Relaxed structures from a DFT study of an N vacancy near the interface of Si3N4 on the polar faces of Al0.25Ga0.75N

They can include metastable forms and reference structures, such as a clean host or a free molecule. Learned potentials proposed many of the starting structures, and made any amorphous part.

A periodic cell (Al20Ga55H21N145Si50, charge +3), relaxed in HSE06:
291
Lattice="11.4786 0 0 -0.4415 11.4701 0 -0.3003 -0.2072 23.7841" pbc="T T T"
N 10.275 1.169 0.279
N 0.051 6.648 0.525
Al 0.626 1.664 0.562
N 9.183 4.424 0.658
N 7.028 1.994 0.811
N 0.721 3.563 0.789
N 6.098 5.037 0.753
N 2.149 8.933 0.847
N 10.632 9.693 0.818
N 4.314 11.085 0.772
N 3.829 2.713 0.853
N 8.331 7.377 0.906
N 5.275 8.055 0.9
N 3.119 5.82 0.966
N 7.547 10.43 0.986
Ga 8.794 2.519 1.155
Al 9.331 10.995 1.25
Ga 1.801 7.063 1.348
Ga 10.159 7.867 1.311
Ga 6.595 0.263 1.359
N 1.618 0.491 1.444
Ga 5.725 3.215 1.384
Ga 2.564 4.114 1.406
Ga 10.947 4.901 1.368
Ga 7.842 5.582 1.427
Al 4.791 6.281 1.436
Ga 3.466 0.909 1.504
Ga 7.023 8.64 1.516
Ga 3.94 9.328 1.494
Al 0.863 10.155 1.506
N 8.873 2.523 3.2
N 9.321 10.95 3.193
N 6.608 0.192 3.329
N 5.69 3.325 3.343
N 10.979 4.872 3.294
N 10.119 7.858 3.277
N 3.631 0.94 3.423
N 2.614 4.033 3.369
N 7.862 5.538 3.353
N 4.873 6.326 3.358
N 1.766 7.073 3.358
N 6.99 8.602 3.428
N 3.944 9.307 3.421
N 0.917 9.961 3.378
Ga 1.98 0.189 3.945
Ga 6.994 2.011 3.908
Al 3.116 5.842 3.906
Ga 9.803 1.142 4.049
Ga 3.956 2.757 4.021
Ga 9.224 4.296 3.965
Al 6.129 5.057 3.977
Ga -0.019 6.675 4
Ga 8.358 7.33 3.98
Al 5.266 8.065 4.016
Al 2.219 8.768 4.031
Ga 10.578 9.628 3.968
Ga 7.475 10.388 3.964
Ga 0.918 3.928 4.105
Ga 4.473 11.098 4.059
N 1.722 0.455 5.829
N 3.026 5.826 5.828
N 10.124 1.222 5.888
N 7.026 1.95 5.873
N 3.926 2.748 5.936
N 0.799 3.552 5.927
N 9.277 4.295 5.896
N 6.136 5.035 5.852
N -0.005 6.552 5.934
N 8.365 7.354 5.905
N 5.228 8.119 5.885
N 2.205 8.833 5.91
N 10.563 9.643 5.891
N 7.465 10.45 5.903
N 4.415 11.115 5.989
Ga 8.771 2.518 6.549
Ga 7.89 5.561 6.515
Ga 4.807 6.314 6.53
Al 1.754 7.076 6.515
Ga 7.005 8.632 6.523
Al 3.936 9.348 6.548
Al 6.59 0.206 6.552
Ga 3.507 0.96 6.579
Ga 0.423 1.725 6.552
Ga 5.708 3.257 6.551
Ga 2.635 4.054 6.576
Al 10.98 4.816 6.566
Ga 10.131 7.861 6.562
Ga 0.86 10.114 6.571
Ga 9.238 10.881 6.588
N 6.563 0.211 8.437
N 11.009 4.782 8.43
N 7.846 5.546 8.434
N 1.745 7.081 8.387
N 6.967 8.622 8.45
N 3.946 9.319 8.419
N 3.442 0.99 8.514
N 0.439 1.692 8.493
N 8.778 2.494 8.46
N 5.654 3.273 8.489
N 2.631 3.998 8.497
N 4.845 6.305 8.473
N 10.126 7.904 8.482
N 0.868 10.185 8.513
N 9.232 10.908 8.505
Ga 8.33 7.353 9.039
Al 5.243 8.079 9.048
Ga 10.109 1.229 9.129
Ga 6.997 1.989 9.12
Al 3.922 2.747 9.126
Ga 9.213 4.307 9.057
Al 6.124 5.024 9.07
Ga 3.042 5.812 9.12
Ga -0.018 6.598 9.054
Ga 2.178 8.846 9.128
Ga 7.442 10.4 9.115
Ga 4.334 11.121 9.083
Al 1.737 0.445 9.178
Ga 0.86 3.507 9.155
Ga 10.581 9.685 9.22
N 8.349 7.374 10.934
N 5.219 8.073 10.923
N 3.915 2.754 11.011
N 9.203 4.305 10.961
N 6.136 4.988 10.952
N 2.973 5.831 11.049
N -0.011 6.631 10.961
N 4.273 11.039 11.008
N 1.692 0.444 11.082
N 10.081 1.288 11.055
N 7.047 1.972 11.072
N 0.827 3.484 11.129
N 2.185 8.796 11.078
N 7.438 10.404 11.06
N 10.565 9.748 11.215
Ga 10.975 4.855 11.548
Ga 6.47 0.161 11.613
Al 8.795 2.571 11.593
Ga 7.865 5.612 11.598
Ga 4.792 6.259 11.576
Ga 10.103 7.892 11.621
Ga 6.987 8.587 11.582
Al 3.934 9.254 11.617
Ga 3.479 0.955 11.72
Al 0.364 1.696 11.665
Ga 5.678 3.221 11.657
Al 1.675 7.062 11.693
Ga 2.613 4.046 11.8
Ga 9.135 11.022 11.782
Ga 0.952 10.108 11.879
H 0.244 1.487 13.237
H 3.675 1.106 13.297
N 6.084 0.022 13.437
N 8.936 2.94 13.39
N 10.791 5.19 13.463
N 8.071 5.76 13.503
N 5.007 6.089 13.466
N 9.98 7.807 13.504
N 6.966 8.267 13.46
N 1.381 7.151 13.555
N 4.049 8.677 13.558
N 5.566 3.133 13.748
N 2.942 4.271 13.67
N 9.011 -0.001 13.809
N 1.574 9.83 13.806
H -0.026 4.526 13.894
Si 9.144 4.559 13.941
H 6.534 3.39 13.97
Si 8.383 7.402 14.013
Si 5.476 7.602 14.049
H 4.257 9.608 13.952
Si -0.226 6.832 14.121
Si 4.541 4.645 14.233
H 0.441 2.645 14.316
Si 2.373 8.341 14.316
H 9.309 10.979 14.366
Si 5.608 1.352 14.473
Si 6.947 11.188 14.498
Si 8.83 1.724 14.574
N 0.543 3.385 15.019
Si 2.161 3.902 15.134
Si 0.894 10.606 15.096
N 7.256 1.383 15.166
N 1.522 0.807 15.377
N 10.666 10.651 15.503
N 9.191 4.309 15.607
N 3.354 2.747 15.726
N 8.441 7.847 15.714
N 4.645 0.481 15.78
N 10.089 1.835 15.767
N 5.666 7.647 15.759
N 6.571 10.176 15.796
N -0.407 6.779 15.87
Si 10.605 3.454 16.031
N 4.683 4.837 15.967
N 2.79 8.047 16.009
Si -0.105 0.806 16.111
Si 3.009 1.185 16.154
H 9.021 5.1 16.212
N 1.926 5.252 16.261
Si 7.011 8.582 16.286
Si 9.782 7.574 16.739
Si 4.353 7.931 16.749
N 1.264 10.025 16.736
Si 5.244 10.865 16.772
H 6.382 2.058 16.944
Si 4.51 3.349 16.86
Si 0.47 5.749 17.005
Si 3.415 5.396 17.064
Si -0.388 10.191 17.12
Si 2.49 9.169 17.432
N 4.221 9.578 17.386
N 11.052 4.211 17.478
N 5.664 2.368 17.605
H 6.765 6.061 17.716
N -0.168 0.307 17.834
N 2.558 1.359 17.805
N 10.28 8.91 17.77
N 9.369 6.431 17.942
N 6.805 0.121 18.034
N 4.026 6.707 17.959
N 7.045 8.757 18.004
N 3.468 4.011 18.086
H 1.962 0.635 18.174
H 8.731 2.162 18.398
N 0.573 6.747 18.444
Si 7.898 6.011 18.655
Si 7.325 10.352 18.711
Si 2.644 2.731 18.811
N 9.592 2.215 18.935
Si 10.019 3.901 18.893
Si 5.882 1.276 19.012
Si 10.3 0.682 19.198
N 8.319 4.446 19.209
Si 10.533 6.519 19.22
N 2.081 8.86 19.177
N 8.932 10.666 19.314
Si 10.072 9.303 19.455
Si 6.455 8.126 19.558
Si 4.234 6.289 19.669
N 4.939 -0.055 19.828
Si 1.574 7.284 19.768
N 1.293 3.034 19.902
N 10.896 4.982 19.934
N 3.758 2.303 20.024
N 5.383 4.914 20.059
N 2.525 5.873 20.124
N 7.462 6.878 20.114
N 4.851 7.928 20.129
N 6.359 2.487 20.248
N 9.867 7.787 20.161
N 6.586 9.757 20.154
Si 7.061 4.068 20.284
N 2.081 0.323 20.382
Si 1.103 4.692 20.432
N -0.072 9.895 20.424
Si 1.669 10.063 20.41
Si 4.859 3.369 20.614
Si 4.738 9.735 20.636
Si 3.717 0.731 20.653
N 10.903 0.942 20.925
Si 1.038 1.579 20.895
H -0.442 10.707 20.924
Si 8.657 7.419 21.306
H 0.113 8.25 21.328
N 0.671 7.397 21.395
N 3.091 9.892 21.521
Si 7.204 10.115 21.735
N 8.273 0.327 21.919
H 7.446 0.925 21.981
N 7.302 4.355 22.031
Si 9.715 1.281 22.225
N 0.777 4.868 22.158
N 9.521 6.072 22.22
N 8.175 8.793 22.177
N 10.03 3.08 22.316
N 4.471 3.642 22.287
N 5.489 10.144 22.25
N 3.987 0.923 22.352
H 5.383 6.165 22.407
N 1.419 2.136 22.541
Si -0.185 6.277 22.463
Si 8.912 4.457 22.653
Si 0.251 3.438 22.821
Si 5.729 4.781 22.773
Si 4.017 10.808 22.788
Si 3.448 2.404 22.923
H 1.908 8.715 23.609
H 10.32 9.456 23.579
H 7.978 7.322 23.679
H 4.999 7.906 23.665
H 7.174 10.052 23.778

A periodic cell (Al20Ga55H21N145Si50, charge +2, net moment 1 μB), relaxed in HSE06:
291
Lattice="11.4786 0 0 -0.4415 11.4701 0 -0.3003 -0.2072 23.7841" pbc="T T T"
H 7.459 10.257 0.002
N 10.243 1.173 0.315
N 0.047 6.638 0.529
Al 0.552 1.668 0.681
N 9.178 4.419 0.66
N 7.019 1.986 0.802
N 3.826 2.707 0.844
N 0.727 3.553 0.789
N 6.092 5.029 0.76
N 10.614 9.681 0.826
N 4.317 11.077 0.771
N 8.324 7.374 0.913
N 5.268 8.045 0.912
N 2.146 8.909 0.852
N 3.111 5.804 0.97
N 7.535 10.422 0.995
Ga 8.775 2.517 1.19
N 1.65 0.436 1.262
Ga 10.154 7.856 1.327
Al 9.316 10.983 1.284
Ga 6.585 0.26 1.375
Ga 5.713 3.201 1.389
Ga 2.572 4.098 1.436
Ga 10.944 4.889 1.38
Ga 7.836 5.578 1.433
Ga 1.798 7.05 1.364
Ga 3.449 0.9 1.488
Al 4.78 6.27 1.451
Ga 7.015 8.636 1.536
Ga 3.931 9.324 1.498
Al 0.859 10.146 1.488
N 8.863 2.511 3.214
N 9.31 10.962 3.212
N 6.581 0.193 3.338
N 5.688 3.314 3.348
N 10.982 4.844 3.299
N 10.123 7.841 3.288
N 3.569 0.942 3.415
N 2.585 4.02 3.387
N 7.851 5.538 3.357
N 4.852 6.319 3.37
N 1.757 7.088 3.365
N 6.984 8.613 3.443
N 3.932 9.309 3.423
N 0.902 10.012 3.372
Ga 7.02 2.001 3.915
Al 3.076 5.823 3.918
Ga 1.864 0.289 3.968
Ga 10.042 1.22 3.993
Ga 3.943 2.752 4.014
Ga 0.845 3.668 4.045
Ga 9.22 4.289 3.957
Al 6.116 5.05 3.978
Ga -0.013 6.627 4.003
Ga 8.353 7.332 3.982
Al 5.253 8.066 4.019
Al 2.196 8.798 4.026
Ga 10.571 9.629 3.96
Ga 7.488 10.423 3.967
Ga 4.43 11.11 4.054
N 3.021 5.827 5.84
N 1.722 0.448 5.883
N 10.127 1.222 5.898
N 7.02 1.949 5.881
N 3.921 2.745 5.936
N 0.796 3.541 5.94
N 9.274 4.293 5.895
N 6.13 5.033 5.855
N -0.01 6.549 5.941
N 8.359 7.352 5.91
N 5.221 8.119 5.89
N 2.196 8.835 5.911
N 10.559 9.641 5.891
N 7.458 10.45 5.909
N 4.405 11.117 5.989
Al 6.583 0.206 6.545
Ga 8.776 2.504 6.532
Ga 5.701 3.253 6.545
Ga 7.89 5.554 6.509
Ga 4.799 6.311 6.525
Al 1.747 7.076 6.51
Ga 7.001 8.635 6.516
Al 3.927 9.35 6.542
Ga 3.499 0.959 6.585
Ga 0.415 1.726 6.574
Ga 2.613 4.049 6.557
Al 10.988 4.806 6.551
Ga 10.129 7.861 6.553
Ga 0.854 10.116 6.575
Ga 9.235 10.895 6.57
N 6.559 0.209 8.437
N 11.007 4.781 8.427
N 7.843 5.545 8.434
N 1.742 7.083 8.388
N 6.964 8.621 8.449
N 3.942 9.32 8.419
N 3.442 0.991 8.526
N 0.437 1.691 8.521
N 8.776 2.493 8.456
N 5.651 3.273 8.49
N 2.628 3.998 8.494
N 4.842 6.305 8.474
N 10.122 7.903 8.481
N 0.864 10.182 8.524
N 9.23 10.908 8.501
Ga 9.212 4.304 9.046
Ga -0.023 6.596 9.045
Ga 8.328 7.352 9.03
Al 5.24 8.079 9.041
Ga 10.105 1.228 9.125
Ga 6.997 1.99 9.11
Al 3.918 2.749 9.121
Al 6.122 5.024 9.063
Ga 3.039 5.809 9.11
Ga 2.175 8.845 9.125
Ga 7.442 10.4 9.104
Ga 4.332 11.121 9.079
Al 1.736 0.444 9.182
Ga 0.858 3.508 9.151
Ga 10.575 9.685 9.212
N 6.136 4.991 10.949
N 8.348 7.375 10.93
N 5.218 8.075 10.921
N 3.913 2.756 11.011
N 9.203 4.306 10.958
N 2.972 5.833 11.046
N -0.012 6.633 10.958
N 4.273 11.039 11.01
N 1.695 0.445 11.092
N 10.078 1.289 11.057
N 7.046 1.973 11.068
N 0.827 3.487 11.133
N 2.185 8.797 11.08
N 7.438 10.404 11.056
N 10.564 9.748 11.215
Ga 10.974 4.857 11.541
Ga 6.472 0.161 11.606
Al 8.794 2.572 11.587
Ga 5.678 3.223 11.647
Ga 7.866 5.613 11.591
Ga 4.791 6.261 11.568
Ga 10.102 7.893 11.614
Ga 6.987 8.588 11.575
Al 3.934 9.255 11.611
Ga 3.483 0.958 11.717
Al 0.362 1.699 11.661
Al 1.675 7.063 11.688
Ga 2.612 4.049 11.794
Ga 9.135 11.022 11.773
Ga 0.951 10.109 11.875
H 0.239 1.496 13.236
H 3.701 1.115 13.297
N 6.089 0.021 13.433
N 8.937 2.943 13.387
N 10.792 5.193 13.461
N 8.072 5.763 13.499
N 5.009 6.093 13.461
N 9.982 7.809 13.501
N 6.969 8.27 13.456
N 1.383 7.152 13.553
N 4.051 8.679 13.556
N 5.568 3.136 13.743
N 2.943 4.275 13.667
N 9.013 0.002 13.809
N 1.575 9.831 13.808
H -0.024 4.531 13.889
Si 9.146 4.561 13.936
H 4.258 9.611 13.948
H 6.536 3.392 13.964
Si 8.385 7.404 14.009
Si 5.479 7.605 14.045
Si -0.225 6.835 14.118
Si 4.543 4.647 14.226
H 0.443 2.651 14.311
Si 2.375 8.343 14.314
H 9.312 10.982 14.363
Si 5.606 1.352 14.462
Si 6.949 11.192 14.495
Si 8.832 1.725 14.57
N 0.547 3.388 15.017
Si 2.164 3.906 15.131
Si 0.896 10.608 15.098
N 7.256 1.387 15.16
N 1.525 0.809 15.376
N 10.669 10.655 15.508
N 9.193 4.313 15.603
N 3.358 2.749 15.721
N 8.445 7.852 15.712
N 4.648 0.481 15.776
N 10.092 1.839 15.765
N 5.67 7.652 15.755
N 6.574 10.18 15.793
N -0.404 6.785 15.868
Si 10.607 3.458 16.028
N 4.687 4.84 15.96
N 2.793 8.05 16.008
Si -0.101 0.811 16.113
Si 3.014 1.187 16.149
H 9.026 5.105 16.207
N 1.93 5.255 16.26
Si 7.015 8.586 16.285
Si 9.786 7.579 16.739
Si 4.357 7.935 16.747
N 1.269 10.028 16.738
Si 5.249 10.869 16.771
H 6.389 2.058 16.936
Si 4.517 3.352 16.853
Si 0.473 5.753 17.004
Si 3.421 5.4 17.06
Si -0.384 10.198 17.125
Si 2.494 9.171 17.433
N 4.225 9.581 17.382
N 11.052 4.217 17.474
N 5.671 2.369 17.596
H 6.772 6.065 17.711
N -0.163 0.314 17.837
N 2.568 1.364 17.798
N 10.282 8.916 17.772
N 9.373 6.436 17.941
N 6.814 0.125 18.032
N 4.033 6.71 17.955
N 7.053 8.763 18.002
N 3.477 4.014 18.078
H 1.984 0.635 18.178
H 8.73 2.162 18.427
N 0.576 6.752 18.442
Si 7.902 6.012 18.653
Si 7.334 10.359 18.713
Si 2.651 2.737 18.803
N 9.604 2.218 18.942
Si 10.025 3.904 18.893
Si 5.887 1.282 19.01
Si 10.315 0.688 19.211
N 8.323 4.446 19.206
Si 10.537 6.524 19.22
N 2.085 8.861 19.177
N 8.942 10.674 19.32
Si 10.078 9.307 19.46
Si 6.464 8.13 19.559
Si 4.241 6.292 19.668
N 4.947 -0.05 19.82
Si 1.577 7.287 19.772
N 1.29 3.043 19.869
N 10.9 4.987 19.931
N 3.763 2.308 20.017
N 5.388 4.917 20.052
N 2.53 5.878 20.119
N 7.468 6.879 20.11
N 4.859 7.933 20.124
N 6.361 2.493 20.24
N 9.87 7.79 20.161
N 6.596 9.761 20.154
Si 7.066 4.071 20.286
N 2.094 0.328 20.37
Si 1.106 4.693 20.431
N -0.062 9.901 20.423
Si 1.68 10.069 20.41
Si 4.861 3.374 20.616
Si 4.747 9.743 20.637
Si 3.729 0.736 20.654
N 10.926 0.949 20.938
Si 1.063 1.595 20.888
H -0.428 10.713 20.927
Si 8.663 7.415 21.309
H 0.12 8.252 21.333
N 0.673 7.397 21.396
N 3.101 9.897 21.516
Si 7.214 10.116 21.738
N 8.292 0.324 21.929
N 7.31 4.349 22.032
H 7.468 0.906 22.096
Si 9.732 1.282 22.244
N 0.777 4.872 22.155
N 9.523 6.067 22.217
N 8.179 8.789 22.173
N 5.497 10.152 22.246
N 4.002 0.93 22.347
N 10.054 3.074 22.325
N 4.469 3.644 22.283
H 5.402 6.157 22.407
N 1.5 2.197 22.49
Si -0.184 6.275 22.471
Si 8.92 4.448 22.662
Si 0.288 3.428 22.826
Si 5.73 4.769 22.783
Si 4.023 10.817 22.793
Si 3.416 2.407 22.91
H 1.903 8.694 23.614
H 10.291 9.448 23.587
H 7.971 7.322 23.687
H 4.997 7.891 23.677

A periodic cell (Al20Ga55H21N145Si50, charge +2, net moment 1 μB), relaxed in HSE06:
291
Lattice="11.4786 0 0 -0.4415 11.4701 0 -0.3003 -0.2072 23.7841" pbc="T T T"
H 7.491 10.246 0.046
N 0.026 6.634 0.545
N 9.166 4.409 0.658
N 6.966 1.984 0.826
N 3.801 2.715 0.826
N 0.699 3.512 0.782
N 6.065 5.027 0.777
N 4.291 11.078 0.766
N 8.285 7.372 0.929
N 5.217 8.039 0.928
N 2.089 8.922 0.875
N 10.531 9.703 0.909
N 3.072 5.802 0.98
N 7.486 10.405 1.045
N 10.107 1.226 1.142
Al 0.331 1.682 1.122
N 1.603 0.46 1.242
Ga 8.713 2.482 1.324
Ga 6.552 0.26 1.418
Ga 5.669 3.191 1.41
Ga 2.546 4.087 1.436
Ga 10.92 4.873 1.383
Ga 7.819 5.566 1.448
Ga 1.765 7.054 1.389
Ga 10.118 7.86 1.354
Ga 3.397 0.909 1.467
Al 4.74 6.263 1.47
Ga 3.883 9.332 1.504
Al 0.794 10.171 1.503
Al 9.23 10.966 1.523
Ga 6.962 8.625 1.564
N 10.934 4.815 3.306
N 10.082 7.812 3.317
N 6.528 0.183 3.381
N 3.522 0.937 3.409
N 8.714 2.546 3.354
N 5.621 3.313 3.37
N 2.534 4.013 3.39
N 7.804 5.537 3.372
N 4.8 6.307 3.387
N 1.711 7.08 3.386
N 3.88 9.303 3.433
N 0.841 10.014 3.392
N 9.197 10.857 3.404
N 6.919 8.585 3.471
Al 3.028 5.81 3.931
Ga 1.819 0.289 3.978
Ga 9.92 1.199 3.965
Ga 6.934 2.001 3.98
Ga 3.885 2.745 4.023
Ga 9.162 4.293 4.005
Al 6.069 5.042 3.992
Ga -0.057 6.598 4.017
Ga 8.304 7.323 4.003
Al 5.194 8.052 4.036
Al 2.143 8.797 4.037
Ga 10.528 9.589 4.026
Ga 7.4 10.383 4.045
Ga 0.797 3.636 4.053
Ga 4.373 11.106 4.068
N 1.682 0.439 5.898
N 10.085 1.215 5.896
N 6.957 1.936 5.939
N 9.236 4.298 5.939
N 6.091 5.025 5.874
N 2.98 5.814 5.854
N 8.318 7.345 5.934
N 5.174 8.107 5.91
N 2.155 8.825 5.926
N 10.53 9.618 5.949
N 3.874 2.735 5.95
N 0.755 3.529 5.953
N -0.047 6.534 5.958
N 7.394 10.432 5.976
N 4.353 11.108 6.009
Ga 8.736 2.493 6.537
Ga 7.848 5.549 6.532
Ga 4.757 6.3 6.537
Al 1.708 7.066 6.518
Ga 6.955 8.616 6.545
Al 6.527 0.194 6.582
Ga 3.452 0.951 6.599
Ga 0.366 1.713 6.576
Ga 5.651 3.248 6.568
Ga 2.568 4.037 6.567
Al 10.954 4.795 6.571
Ga 10.092 7.84 6.579
Al 3.885 9.34 6.556
Ga 0.821 10.108 6.597
Ga 9.194 10.889 6.574
N 10.981 4.772 8.448
N 1.714 7.073 8.399
N 3.913 9.31 8.435
N 6.519 0.199 8.47
N 3.408 0.985 8.545
N 0.407 1.68 8.532
N 8.745 2.485 8.469
N 5.614 3.269 8.513
N 2.597 3.989 8.507
N 7.811 5.538 8.457
N 4.811 6.297 8.489
N 10.094 7.886 8.507
N 6.934 8.604 8.476
N 0.84 10.175 8.549
N 9.2 10.899 8.514
Ga 8.301 7.34 9.05
Ga 10.075 1.219 9.129
Ga 6.966 1.984 9.115
Al 3.885 2.742 9.133
Ga 9.183 4.295 9.051
Al 6.092 5.018 9.075
Ga 3.01 5.798 9.116
Ga -0.047 6.584 9.059
Al 5.211 8.07 9.054
Ga 2.149 8.833 9.133
Ga 7.414 10.39 9.107
Ga 4.295 11.113 9.094
Al 1.706 0.439 9.197
Ga 0.83 3.495 9.158
Ga 10.546 9.675 9.215
N 5.205 8.071 10.934
N 3.89 2.751 11.025
N 9.185 4.302 10.966
N 6.118 4.986 10.961
N -0.024 6.623 10.974
N 8.337 7.366 10.95
N 4.248 11.032 11.025
N 1.676 0.443 11.118
N 10.059 1.284 11.064
N 7.026 1.967 11.076
N 0.809 3.48 11.144
N 2.957 5.824 11.054
N 2.172 8.783 11.088
N 7.421 10.395 11.06
N 10.549 9.74 11.224
Ga 10.957 4.848 11.542
Ga 6.455 0.151 11.598
Al 8.773 2.568 11.583
Ga 5.66 3.218 11.645
Ga 7.849 5.605 11.599
Ga 4.775 6.259 11.569
Ga 10.093 7.885 11.622
Ga 6.976 8.583 11.581
Al 3.919 9.248 11.621
Ga 3.47 0.953 11.73
Al 0.338 1.698 11.67
Al 1.664 7.052 11.694
Ga 2.592 4.044 11.8
Ga 9.119 11.014 11.763
Ga 0.939 10.096 11.866
H 3.742 1.129 13.313
H 0.201 1.53 13.253
N 6.08 0.001 13.426
N 8.922 2.945 13.383
N 10.793 5.175 13.47
N 8.071 5.759 13.51
N 5.007 6.094 13.458
N 9.995 7.793 13.514
N 6.981 8.269 13.468
N 1.392 7.133 13.568
N 4.064 8.666 13.565
N 5.56 3.136 13.738
N 2.929 4.281 13.676
N 9.006 -0.003 13.794
N 1.614 9.811 13.789
H -0.022 4.515 13.89
Si 9.141 4.555 13.94
H 6.529 3.393 13.954
Si 8.395 7.397 14.013
Si 5.491 7.599 14.047
H 4.264 9.602 13.951
Si -0.214 6.814 14.124
Si 4.538 4.65 14.216
H 0.432 2.684 14.316
Si 2.394 8.323 14.313
H 9.311 10.977 14.335
Si 5.596 1.345 14.437
Si 8.817 1.717 14.546
Si 6.945 11.184 14.479
N 7.248 1.381 15.137
N 0.55 3.375 15.067
Si 2.173 3.905 15.149
Si 0.953 10.608 15.064
N 1.576 0.814 15.31
N 10.716 10.661 15.436
N 9.189 4.313 15.611
N 10.08 1.829 15.738
N 3.385 2.765 15.721
N 8.466 7.844 15.72
N 4.665 0.484 15.768
N 5.69 7.652 15.76
N 6.593 10.181 15.79
N 4.702 4.865 15.943
N -0.392 6.75 15.881
Si -0.06 0.835 15.99
Si 10.583 3.443 16.043
N 2.808 8.044 16.015
Si 3.046 1.197 16.127
H 9.017 5.108 16.209
N 1.937 5.234 16.301
Si 7.036 8.588 16.278
Si 9.814 7.58 16.74
Si 4.38 7.947 16.75
N 1.299 10.057 16.726
Si 4.562 3.374 16.832
Si 5.274 10.882 16.764
H 6.432 2.064 16.898
Si 0.481 5.735 17.03
Si 3.451 5.417 17.062
Si -0.364 10.222 17.059
Si 2.513 9.178 17.426
N 4.245 9.596 17.371
N 11.013 4.142 17.526
N 5.723 2.389 17.562
N -0.143 0.379 17.715
H 6.817 6.074 17.722
N 10.328 8.94 17.745
N 2.594 1.387 17.766
N 6.861 0.151 18.011
N 9.419 6.449 17.961
N 4.062 6.727 17.962
N 7.092 8.777 17.995
N 3.55 4.037 18.071
H 2.108 0.626 18.209
N 0.609 6.748 18.451
Si 7.944 6.042 18.666
Si 7.379 10.378 18.682
Si 2.718 2.762 18.768
Si 5.918 1.319 18.99
H 8.573 2.18 18.967
Si 10.036 3.949 18.972
Si 10.433 0.639 19.107
N 8.353 4.468 19.232
Si 10.579 6.543 19.245
N 2.12 8.86 19.169
N 9.01 10.686 19.283
N 9.51 2.173 19.37
Si 10.146 9.316 19.445
Si 6.517 8.161 19.562
Si 4.28 6.329 19.675
N 5.024 -0.034 19.8
N 1.37 3.096 19.815
Si 1.611 7.295 19.786
N 3.848 2.3 19.957
N 5.417 4.951 20.049
N 10.945 5.013 19.962
N 2.576 5.901 20.141
N 7.513 6.905 20.121
N 4.914 7.971 20.122
N 6.671 9.795 20.141
N 6.414 2.54 20.216
N 9.912 7.818 20.163
N 2.193 0.333 20.315
Si 7.061 4.142 20.304
N 0.005 9.92 20.4
Si 1.753 10.082 20.398
Si 1.169 4.708 20.467
Si 3.814 0.744 20.644
Si 4.89 3.395 20.61
Si 4.822 9.786 20.639
N 11.1 0.971 20.733
Si 1.204 1.633 20.815
H -0.367 10.702 20.942
Si 9.639 1.644 21.341
Si 8.707 7.46 21.326
N 0.698 7.386 21.408
H 0.152 8.245 21.356
N 3.179 9.921 21.504
Si 7.298 10.201 21.71
N 8.42 0.467 21.806
N 7.309 4.383 22.042
N 10.054 3.077 22.239
N 0.777 4.843 22.183
N 9.533 6.085 22.22
N 8.247 8.864 22.157
N 5.581 10.236 22.236
N 4.064 0.959 22.33
H 7.678 0.985 22.289
N 4.476 3.663 22.262
N 1.627 2.262 22.377
H 5.403 6.165 22.422
Si -0.171 6.26 22.497
Si 8.912 4.467 22.682
Si 0.339 3.349 22.828
Si 5.72 4.776 22.808
Si 4.08 10.854 22.797
Si 3.41 2.42 22.887
H 1.843 8.703 23.638
H 7.935 7.305 23.704
H 4.95 7.871 23.692
H 10.125 9.528 23.674
